Relaxed crystal structures

LaBi3O4I4 (Amm2), relaxed in vdW-DF3-opt2:
{"group": "Amm2", "cell": {"a": 4.047, "b": 8.078, "c": 18.316}, "sites": [["La", "2a", 0, 0, 0], ["Bi", "2a", 0, 0, 0.4956], ["Bi", "4e", 0.5, 0.2501, 0.3644], ["O", "2b", 0.5, 0, 0.4312], ["O", "2b", 0.5, 0, 0.931], ["O", "4d", 0, 0.2434, 0.4306], ["I", "2a", 0, 0, 0.2639], ["I", "2a", 0, 0, 0.7647], ["I", "4e", 0.5, 0.2489, 0.0995]]}

BiOI (P4/nmm), relaxed in vdW-DF3-opt2:
{"group": "P4/nmm", "origin": 2, "cell": {"a": 4.009, "c": 9.171}, "sites": [["Bi", "2c", 0.25, 0.25, 0.1343], ["O", "2a", 0.75, 0.25, 0], ["I", "2c", 0.25, 0.25, 0.6652]]}

BaBiO2I (Cmcm), relaxed in vdW-DF3-opt2:
{"group": "Cmcm", "cell": {"a": 6.078, "b": 13.908, "c": 5.887}, "sites": [["Ba", "4c", 0, 0.3981, 0.25], ["Bi", "4c", 0, 0.0709, 0.25], ["O", "8e", 0.225, 0, 0], ["I", "4c", 0, 0.7471, 0.25]]}

Bi(IO3)2Cl (P-3), relaxed in vdW-DF3-opt2:
{"group": "P-3", "cell": {"a": 5.109, "c": 8.427}, "sites": [["Bi", "1a", 0, 0, 0], ["Cl", "1b", 0, 0, 0.5], ["I", "2d", "1/3", "2/3", 0.2769], ["O", "6g", 0.3609, 0.3688, 0.1716]]}

Bi(IO3)2Cl (C2), relaxed in vdW-DF3-opt2:
{"group": "C2", "cell": {"a": 12.109, "b": 6.307, "c": 4.914, "beta": 109.74}, "sites": [["Bi", "2a", 0, 0, 0], ["I", "4c", 0.1724, 0.3668, 0.6382], ["Cl", "2b", 0, 0.7651, 0.5], ["O", "4c", 0.0664, 0.297, 0.8196], ["O", "4c", 0.1672, 0.1253, 0.4218], ["O", "4c", 0.1918, 0.8039, 0.0687]]}

Bi(IO3)2Cl (C2), relaxed in vdW-DF3-opt2:
{"group": "C2", "cell": {"a": 18.489, "b": 4.272, "c": 5.171, "beta": 107.66}, "sites": [["Bi", "2a", 0, 0, 0], ["Cl", "2b", 0, 0.1532, 0.5], ["I", "4c", 0.174, 0.4444, 0.2179], ["O", "4c", 0.1482, 0.0247, 0.1532], ["O", "4c", 0.0701, 0.5229, 0.082], ["O", "4c", 0.1921, 0.4805, 0.5791]]}

Bi(IO3)2Cl (P-1), relaxed in vdW-DF3-opt2:
{"group": "P-1", "cell": {"a": 5.556, "b": 6.103, "c": 6.265, "alpha": 90.82, "beta": 102.23, "gamma": 82.09}, "sites": [["Bi", "1a", 0, 0, 0], ["Cl", "1d", 0.5, 0, 0], ["I", "2i", 0.2768, 0.4786, 0.2759], ["O", "2i", -0.0046, 0.3371, 0.1781], ["O", "2i", 0.12, 0.7598, 0.3048], ["O", "2i", 0.3421, 0.3711, 0.5548]]}

Bi(IO3)2Br (C2), relaxed in vdW-DF3-opt2:
{"group": "C2", "cell": {"a": 11.78, "b": 6.853, "c": 4.885, "beta": 109.59}, "sites": [["Bi", "2a", 0, 0, 0], ["I", "4c", 0.1691, 0.3453, 0.6139], ["Br", "2b", 0, 0.7468, 0.5], ["O", "4c", 0.0642, 0.2856, 0.8122], ["O", "4c", 0.1711, 0.1097, 0.4334], ["O", "4c", 0.1918, 0.8154, 0.0788]]}

BiICl2 (P21/m), relaxed in vdW-DF3-opt2:
{"group": "P2_1/m", "cell": {"a": 7.201, "b": 4.119, "c": 8.317, "beta": 109.58}, "sites": [["Bi", "2e", 0.2555, 0.25, 0.2659], ["I", "2e", 0.2192, 0.75, 0.9552], ["Cl", "2e", 0.0864, 0.75, 0.3852], ["Cl", "2e", 0.565, 0.75, 0.3607]]}

BiICl2 (C2/m), relaxed in vdW-DF3-opt2:
{"group": "C2/m", "cell": {"a": 6.752, "b": 13.104, "c": 6.381, "beta": 99.76}, "sites": [["Bi", "4g", 0, 0.1637, 0], ["I", "4i", 0.2292, 0, 0.2896], ["Cl", "8j", 0.2076, 0.3168, 0.2459]]}

BiICl2 (P-1), relaxed in vdW-DF3-opt2:
{"group": "P-1", "cell": {"a": 6.883, "b": 7.245, "c": 7.613, "alpha": 119.21, "beta": 89.21, "gamma": 117.63}, "sites": [["Bi", "2i", 0.1687, 0.3351, 0.0007], ["I", "2i", 0.2706, 0.1722, 0.2723], ["Cl", "2i", 0.5646, 0.8002, 0.2424], ["Cl", "2i", 0.9411, 0.5289, 0.252]]}

BiICl2 (C2), relaxed in vdW-DF3-opt2:
{"group": "C2", "cell": {"a": 7.165, "b": 12.145, "c": 6.831, "beta": 105}, "sites": [["Bi", "2a", 0, 0.165, 0], ["Bi", "2a", 0, 0.8316, 0], ["I", "4c", 0.2283, 0.3378, 0.2857], ["Cl", "4c", 0.2324, 0.6699, 0.2235], ["Cl", "4c", 0.2073, -0.0057, 0.2343]]}
